Relaxed surfaces of Mn2C (I41/amd)

Miller indices refer to the conventional cell with roughly a = 3.9 Å, c = 8.3 Å. A slab's termination, or an adsorbate's site, needn't be the most stable one. Unless it was free, the lattice is the bulk crystal's, which may come from another functional.

A (001) slab (6 C and 12 Mn atoms), relaxed in r2SCAN:
18
Lattice="4.0714 0 0 0 4.0714 0 0 0 24.9292" pbc="T T F"
C 0 2.036 7.127
Mn 0 0 7.349
Mn 2.036 2.036 7.406
Mn 0 2.036 9.27
Mn 2.036 0 9.42
C 2.036 2.036 9.354
C 2.036 0 11.416
Mn 2.036 2.036 11.361
Mn 0 0 11.506
Mn 2.036 0 13.423
C 0 0 13.513
Mn 0 2.036 13.568
Mn 0 0 15.509
C 0 2.036 15.574
Mn 2.036 2.036 15.659
Mn 0 2.036 17.523
Mn 2.036 0 17.581
C 2.036 2.036 17.802

A (100) slab (12 C and 24 Mn atoms), relaxed in r2SCAN:
36
Lattice="4.0714 0 0 0 8.3811 0 0 0 24.4586" pbc="T T F"
Mn 2.036 0.152 7.107
Mn 0 1.943 7.107
C 2.036 2.154 7.085
C 0 8.322 7.085
Mn 2.036 4.125 7.176
Mn 0 6.351 7.176
Mn 2.036 2.134 9.148
Mn 0 8.343 9.148
C 2.036 4.169 9.17
Mn 0 4.281 9.191
Mn 2.036 6.196 9.191
C 0 6.308 9.17
Mn 2.036 0.094 11.193
Mn 0 2.001 11.193
C 2.036 2.098 11.211
Mn 2.036 4.104 11.214
Mn 0 6.372 11.214
C 0 8.378 11.211
Mn 2.036 2.182 13.245
C 2.036 4.188 13.248
C 0 6.289 13.248
Mn 0 8.295 13.244
Mn 0 4.285 13.266
Mn 2.036 6.192 13.265
Mn 2.036 0.09 15.267
Mn 0 2.005 15.267
C 2.036 2.117 15.289
Mn 2.036 4.152 15.311
Mn 0 6.324 15.31
C 0 8.36 15.288
Mn 2.036 2.16 17.283
Mn 0 8.315 17.282
C 2.036 4.132 17.374
Mn 0 4.342 17.351
Mn 2.036 6.133 17.352
C 0 6.344 17.373
